Relaxed structures: Fm-3m YB12(100) on Fm-3m Co(100)

2 cells of YB12(100) on 9 of Co(100), with [010] along [011]; the film is strained by −0.8% and −0.8% in the plane and +0.4% along its normal. The learned potential PET-MAD placed the film on the substrate, for up to three pairs of terminations. DFT then relaxed up to 6 Å on each side of the interface, with the rest of the substrate held and the rest of the film rigid, and the same atoms of each slab alone.

The interface (72 B, 63 Co and 6 Y atoms), relaxed in r2SCAN+rVV10:
141
Lattice="7.4294 0 0 0 7.4294 0 0 0 35.84" pbc="T T F"
Co 0 0 6.997
Co 2.477 0 6.997
Co 4.953 0 6.997
Co 0 2.477 6.997
Co 2.477 2.477 6.997
Co 4.953 2.477 6.997
Co 0 4.953 6.997
Co 2.477 4.953 6.997
Co 4.953 4.953 6.997
Co 1.238 1.238 8.748
Co 3.715 1.238 8.748
Co 6.191 1.238 8.748
Co 1.238 3.715 8.748
Co 3.715 3.715 8.748
Co 6.191 3.715 8.748
Co 1.238 6.191 8.748
Co 3.715 6.191 8.748
Co 6.191 6.191 8.748
Co 0 0 10.499
Co 2.477 0 10.499
Co 4.953 0 10.499
Co 0 2.477 10.499
Co 2.477 2.477 10.499
Co 4.953 2.477 10.499
Co 0 4.953 10.499
Co 2.477 4.953 10.499
Co 4.953 4.953 10.499
Co 1.238 1.238 12.251
Co 3.715 1.238 12.251
Co 6.191 1.238 12.251
Co 1.238 3.715 12.251
Co 3.715 3.715 12.251
Co 6.191 3.715 12.251
Co 1.238 6.191 12.251
Co 3.715 6.191 12.251
Co 6.191 6.191 12.251
Co 2.488 0.023 14.001
Co 4.968 0.017 14.004
Co 7.429 0.014 14.004
Co 2.479 2.481 14.001
Co 4.966 2.476 14.004
Co 7.428 2.474 13.995
Co 0.003 4.955 14.001
Co 2.483 4.962 13.998
Co 4.973 4.966 14
Co 3.743 3.735 15.683
Co 1.256 6.223 15.682
Co 3.754 6.234 15.708
Co 6.198 1.248 15.785
Co 1.245 1.258 15.76
Co 3.725 1.262 15.786
Co 1.228 3.702 15.759
Co 6.208 3.72 15.755
Co 6.209 6.203 15.783
Co 2.505 4.996 17.287
Co 2.476 0.03 17.46
Co 7.4 2.445 17.5
Co 4.899 2.549 17.47
Co 2.498 2.597 17.505
Co 0.103 4.966 17.485
Co 4.975 4.952 17.451
Co 0.068 7.369 17.462
Co 4.968 0.024 17.579
B 1.394 1.513 18.695
B 6.488 3.863 18.707
B 3.559 4.714 18.971
B 2.37 6.04 19.01
B 7.197 1.039 19.073
B 6.006 2.241 19.082
B 4.711 6.046 19.119
B 3.565 7.323 19.133
B 2.54 2.162 19.894
B 7.125 5.041 19.874
B 7.176 6.976 19.939
B 4.526 2.215 19.962
B 3.496 3.582 20.221
B 1.145 5.973 20.225
B 5.796 6.029 20.436
B 3.55 0.87 20.485
B 2.128 3.333 21.296
B 0.863 4.607 21.291
B 0.873 7.34 21.347
B 2.108 1.186 21.374
B 4.927 1.208 21.42
Y 7.228 2.284 21.41
B 4.856 3.364 21.351
B 6.12 4.602 21.36
Y 3.454 5.919 21.425
B 6.164 7.392 21.405
B 3.512 0.958 22.501
B 1.079 5.968 22.537
B 5.921 5.989 22.515
B 3.493 3.553 22.551
B 2.282 2.279 22.691
B 4.729 2.29 22.71
B 7.224 4.749 22.673
B 7.236 7.201 22.709
B 7.233 1.014 23.844
B 1.057 2.272 23.845
B 5.977 2.271 23.839
B 7.231 3.527 23.841
B 3.518 4.728 23.844
B 2.262 5.986 23.839
B 4.772 5.987 23.845
B 3.517 7.242 23.841
B 1.04 0.97 25.09
B 5.977 1.05 25.114
Y 3.528 2.271 25.11
B 5.977 3.494 25.113
B 1.039 3.576 25.09
B 4.755 4.684 25.09
B 2.262 4.764 25.114
Y 7.242 5.986 25.11
B 2.263 7.209 25.113
B 4.754 7.291 25.09
B 1.104 2.273 26.259
B 4.819 5.987 26.259
B 7.252 1.04 26.384
B 5.983 2.272 26.413
B 7.252 3.504 26.385
B 3.538 4.754 26.384
B 2.269 5.987 26.413
B 3.537 7.218 26.385
B 2.337 2.272 27.433
B 6.051 5.987 27.433
B 3.511 0.962 27.663
B 4.881 2.272 27.743
B 3.511 3.577 27.66
B 7.226 4.677 27.663
B 1.167 5.986 27.743
B 7.226 7.292 27.66
B 1.159 0.054 28.646
B 4.876 0.772 28.642
B 4.873 3.769 28.646
B 1.161 4.487 28.642
Y 7.208 2.268 28.758
Y 3.493 5.983 28.758
B 2.227 1.356 28.889
B 2.228 3.189 28.892
B 5.942 5.07 28.889
B 5.943 6.904 28.892

The strained slab of Fm-3m YB12(100) alone (72 B and 6 Y atoms), relaxed in r2SCAN+rVV10:
78
Lattice="7.4294 0 0 0 7.4294 0 0 0 23.04" pbc="T T F"
B 7.229 1.443 6.578
B 1.206 2.28 6.589
B 5.826 2.28 6.583
B 7.229 3.121 6.583
B 3.515 5.157 6.578
B 2.111 5.995 6.583
B 4.92 5.995 6.589
B 3.515 6.836 6.583
B 2.593 2.282 7.427
B 4.441 2.283 7.424
B 0.726 5.997 7.424
B 6.308 5.997 7.427
B 7.234 0.026 7.611
B 3.52 0.824 7.61
B 3.519 3.74 7.611
B 7.234 4.538 7.61
B 2.282 1.042 8.884
B 4.751 1.03 8.885
B 2.282 3.524 8.883
B 4.751 3.536 8.885
B 1.037 4.745 8.885
B 5.997 4.757 8.884
B 5.997 7.239 8.883
B 1.037 7.25 8.885
Y 7.231 2.283 9.081
Y 3.516 5.997 9.081
B 4.807 2.283 10.145
B 1.092 5.997 10.145
B 3.516 1.056 10.217
B 2.244 2.283 10.16
B 3.517 3.51 10.217
B 7.231 4.771 10.217
B 5.958 5.998 10.16
B 7.232 7.224 10.217
B 7.244 1.025 11.405
B 1.068 2.284 11.406
B 5.988 2.283 11.399
B 7.242 3.539 11.402
B 3.529 4.74 11.405
B 2.273 5.997 11.399
B 4.782 5.999 11.406
B 3.527 7.254 11.402
B 1.051 0.981 12.65
B 5.988 1.061 12.675
Y 3.539 2.283 12.671
B 5.988 3.506 12.674
B 1.05 3.588 12.651
B 4.766 4.696 12.65
B 2.273 4.776 12.675
Y 7.253 5.997 12.671
B 2.274 7.221 12.674
B 4.765 7.303 12.651
B 1.115 2.284 13.819
B 4.83 5.999 13.819
B 7.263 1.051 13.945
B 7.263 3.515 13.945
B 3.549 4.766 13.945
B 3.548 7.23 13.945
B 5.994 2.284 13.974
B 2.28 5.999 13.974
B 2.348 2.284 14.994
B 6.062 5.998 14.994
B 3.522 0.974 15.224
B 3.522 3.589 15.221
B 7.236 4.689 15.224
B 7.237 7.303 15.221
B 4.892 2.283 15.304
B 1.178 5.998 15.304
B 1.17 0.066 16.207
B 4.887 0.784 16.203
B 4.884 3.78 16.207
B 1.172 4.498 16.203
Y 7.219 2.28 16.319
Y 3.504 5.995 16.319
B 2.238 1.367 16.45
B 5.953 5.082 16.45
B 2.239 3.201 16.453
B 5.954 6.916 16.453

The interface (72 B, 63 Co and 6 Y atoms), relaxed in r2SCAN+rVV10:
141
Lattice="7.4294 0 0 0 7.4294 0 0 0 35.84" pbc="T T F"
Co 0 0 6.852
Co 2.477 0 6.852
Co 4.953 0 6.852
Co 0 2.477 6.852
Co 2.477 2.477 6.852
Co 4.953 2.477 6.852
Co 0 4.953 6.852
Co 2.477 4.953 6.852
Co 4.953 4.953 6.852
Co 1.238 1.238 8.603
Co 3.715 1.238 8.603
Co 6.191 1.238 8.603
Co 1.238 3.715 8.603
Co 3.715 3.715 8.603
Co 6.191 3.715 8.603
Co 1.238 6.191 8.603
Co 3.715 6.191 8.603
Co 6.191 6.191 8.603
Co 0 0 10.354
Co 2.477 0 10.354
Co 4.953 0 10.354
Co 0 2.477 10.354
Co 2.477 2.477 10.354
Co 4.953 2.477 10.354
Co 0 4.953 10.354
Co 2.477 4.953 10.354
Co 4.953 4.953 10.354
Co 1.238 1.238 12.105
Co 3.715 1.238 12.105
Co 6.191 1.238 12.105
Co 1.238 3.715 12.105
Co 3.715 3.715 12.105
Co 6.191 3.715 12.105
Co 1.238 6.191 12.105
Co 3.715 6.191 12.105
Co 6.191 6.191 12.105
Co 2.476 0.012 13.854
Co 4.974 0.02 13.865
Co 7.408 0.02 13.865
Co 2.476 2.465 13.854
Co 4.974 2.458 13.865
Co 7.408 2.458 13.865
Co 2.476 4.954 13.852
Co 4.965 4.954 13.854
Co 7.417 4.954 13.854
Co 1.189 3.667 15.543
Co 3.764 3.668 15.543
Co 1.189 6.24 15.543
Co 3.764 6.24 15.543
Co 1.253 1.239 15.641
Co 3.7 1.239 15.642
Co 6.191 6.176 15.65
Co 6.191 1.24 15.733
Co 6.191 3.733 15.65
Co 2.476 4.953 16.875
Co 0.067 2.542 17.349
Co 4.885 2.542 17.349
Co 0.067 7.369 17.349
Co 4.886 7.368 17.349
Co 2.476 2.511 17.431
Co 2.476 7.396 17.431
Co 0.04 4.955 17.459
Co 4.913 4.955 17.458
B 1.186 0.171 19.118
B 3.766 0.168 19.119
B 1.187 2.314 19.12
B 3.765 2.317 19.12
B 5.116 3.646 19.125
B 7.265 3.644 19.124
B 5.117 6.267 19.124
B 7.263 6.269 19.123
Y 2.477 4.956 19.356
Y 6.19 1.242 19.463
B 2.476 2.564 20.356
B 0.032 4.957 20.366
B 4.921 4.957 20.37
B 2.476 7.35 20.355
B 1.251 1.242 20.483
B 3.702 1.242 20.482
B 6.191 3.674 20.47
B 6.191 6.24 20.47
B 2.476 3.73 21.616
B 1.2 4.957 21.626
B 3.753 4.957 21.629
B 2.476 6.184 21.615
B 6.191 0.004 21.696
B 0.051 1.242 21.705
B 4.902 1.242 21.703
B 6.191 2.481 21.696
Y 2.476 1.242 22.914
B 1.232 3.72 22.924
B 3.718 3.715 22.923
Y 6.19 4.957 22.901
B 1.232 6.194 22.924
B 3.718 6.2 22.923
B 0.021 2.497 22.958
B 4.929 2.492 22.96
B 0.022 7.417 22.958
B 4.929 7.422 22.96
B 0.018 1.244 24.217
B 4.936 1.242 24.225
B 6.191 2.497 24.221
B 2.478 3.702 24.221
B 1.222 4.956 24.225
B 3.733 4.958 24.217
B 2.476 6.212 24.221
B 6.193 7.416 24.221
B 1.262 1.243 25.42
B 3.697 1.242 25.43
B 4.977 4.957 25.42
B 7.412 4.957 25.43
B 2.477 2.526 25.461
B 6.191 3.673 25.46
B 6.192 6.24 25.461
B 2.477 7.388 25.46
Y 6.195 1.24 26.547
Y 2.48 4.955 26.547
B 1.233 2.49 26.731
B 3.717 2.502 26.73
B 0.001 3.699 26.729
B 4.949 3.709 26.73
B 0.003 6.217 26.73
B 4.947 6.204 26.731
B 1.234 7.423 26.73
B 3.716 7.414 26.729
B 1.021 1.244 27.982
B 3.934 1.245 27.963
B 0.22 4.96 27.963
B 4.736 4.958 27.982
B 2.479 0.311 28.156
B 2.479 2.176 28.157
B 6.194 4.026 28.156
B 6.193 5.891 28.157
B 5.351 1.239 28.994
B 7.03 1.24 29.002
B 6.192 2.659 29.027
B 2.477 3.54 29.04
B 1.636 4.954 28.994
B 3.315 4.955 29.002
B 2.478 6.374 29.027
B 6.191 7.255 29.04

The strained slab of Fm-3m YB12(100) alone (72 B and 6 Y atoms), relaxed in r2SCAN+rVV10:
78
Lattice="7.4294 0 0 0 7.4294 0 0 0 23.04" pbc="T T F"
B 1.466 0.223 6.572
B 3.489 0.222 6.571
B 1.468 2.259 6.571
B 3.489 2.26 6.571
Y 6.191 1.241 6.66
Y 2.478 4.956 6.7
B 0.282 3.433 6.856
B 4.674 3.434 6.857
B 0.281 6.478 6.856
B 4.674 6.479 6.859
B 6.193 3.546 7.634
B 0.097 4.955 7.645
B 4.86 4.956 7.649
B 6.192 6.365 7.634
B 2.479 2.572 7.937
B 2.478 7.339 7.936
B 1.276 1.241 7.983
B 3.681 1.241 7.982
B 6.193 0.039 9.024
B 6.193 2.443 9.024
B 1.165 4.956 9.042
B 3.793 4.956 9.046
B 0.055 1.241 9.114
B 4.904 1.241 9.111
B 2.478 3.787 9.069
B 2.479 6.125 9.069
B 4.964 2.506 10.344
B 7.42 2.512 10.342
B 1.202 3.744 10.337
B 3.753 3.738 10.336
Y 6.191 4.955 10.329
B 1.201 6.167 10.337
B 3.753 6.173 10.336
B 4.964 7.404 10.344
B 7.42 7.4 10.343
Y 2.478 1.241 10.37
B 0.02 1.242 11.62
B 4.938 1.24 11.628
B 6.193 2.496 11.624
B 2.48 3.7 11.624
B 1.224 4.955 11.628
B 3.735 4.957 11.62
B 2.478 6.211 11.624
B 6.195 7.415 11.624
B 1.264 1.241 12.823
B 3.699 1.241 12.834
B 4.979 4.956 12.823
B 7.414 4.955 12.834
B 2.479 2.524 12.864
B 6.193 3.671 12.863
B 6.194 6.239 12.864
B 2.479 7.386 12.863
Y 6.197 1.238 13.951
Y 2.482 4.953 13.951
B 1.234 2.488 14.134
B 3.719 2.5 14.133
B 0.003 3.697 14.132
B 4.951 3.707 14.134
B 0.004 6.215 14.133
B 4.949 6.203 14.134
B 1.236 7.422 14.134
B 3.718 7.412 14.132
B 1.023 1.242 15.385
B 3.936 1.244 15.367
B 0.222 4.958 15.367
B 4.738 4.957 15.385
B 2.481 0.31 15.559
B 2.481 2.175 15.561
B 6.196 4.024 15.559
B 6.195 5.89 15.561
B 5.353 1.237 16.397
B 7.032 1.239 16.405
B 6.194 2.657 16.43
B 2.479 3.539 16.443
B 1.638 4.952 16.397
B 3.317 4.953 16.405
B 2.48 6.372 16.43
B 6.193 7.253 16.443
